Relaxed structures from a DFT study of the recoil ejection of Br from the surface of initially bare Cu(111), then modified (added Br: 1.5 per nm²)

They can include metastable forms, forms that only their symmetry keeps from distorting, and reference structures, such as a clean host or a free molecule. Many lattices were held, and may come from another functional. Learned potentials proposed many of the starting structures, and made any amorphous part.

A slab (1 Br and 60 Cu atoms), relaxed in r2SCAN with the first 24 atoms held:
61
Lattice="8.7209 0 0 -4.3605 7.5525 0 0 0 24.2" pbc="T T F"
Cu 2.907 0 2
Cu 7.267 0 2
Cu 0.727 1.259 2
Cu 5.087 1.259 2
Cu -1.454 2.518 2
Cu 2.907 2.518 2
Cu 0.727 3.776 2
Cu 5.087 3.776 2
Cu -1.454 5.035 2
Cu 2.907 5.035 2
Cu -3.634 6.294 2
Cu 0.727 6.294 2
Cu 1.454 0 4.056
Cu 5.814 0 4.056
Cu -0.727 1.259 4.056
Cu 3.634 1.259 4.056
Cu 1.453 2.518 4.056
Cu 5.814 2.518 4.056
Cu -0.727 3.776 4.056
Cu 3.634 3.776 4.056
Cu -2.907 5.035 4.056
Cu 1.453 5.035 4.056
Cu -0.727 6.294 4.056
Cu 3.634 6.294 4.056
Cu 2.181 1.258 6.116
Cu 6.54 1.254 6.109
Cu 0.002 2.521 6.119
Cu 4.363 2.513 6.123
Cu 2.18 3.776 6.107
Cu 6.539 3.777 6.115
Cu -0.001 5.035 6.107
Cu 4.356 5.035 6.108
Cu -2.186 6.294 6.123
Cu 2.178 6.291 6.11
Cu 0.002 7.549 6.108
Cu 4.356 7.55 6.109
Cu 2.912 0.002 8.159
Cu 5.096 1.244 8.183
Cu 0.726 1.256 8.155
Cu 2.907 2.522 8.161
Cu 7.266 2.515 8.155
Cu 0.736 3.792 8.18
Cu 5.086 3.781 8.159
Cu -1.45 5.038 8.161
Cu 2.903 5.043 8.179
Cu 0.735 6.295 8.179
Cu 5.069 6.294 8.184
Cu 2.902 7.545 8.18
Cu 1.458 0.001 10.19
Cu -0.72 1.27 10.182
Cu 3.622 1.258 10.194
Cu 1.452 2.502 10.191
Cu 5.812 2.522 10.19
Cu -0.74 3.767 10.191
Cu 3.642 3.756 10.187
Cu 5.819 5.025 10.194
Cu -0.749 6.291 10.187
Cu 5.792 0.024 10.273
Cu 1.428 4.993 10.26
Cu 3.664 6.287 10.273
Br 2.18 6.294 12.283
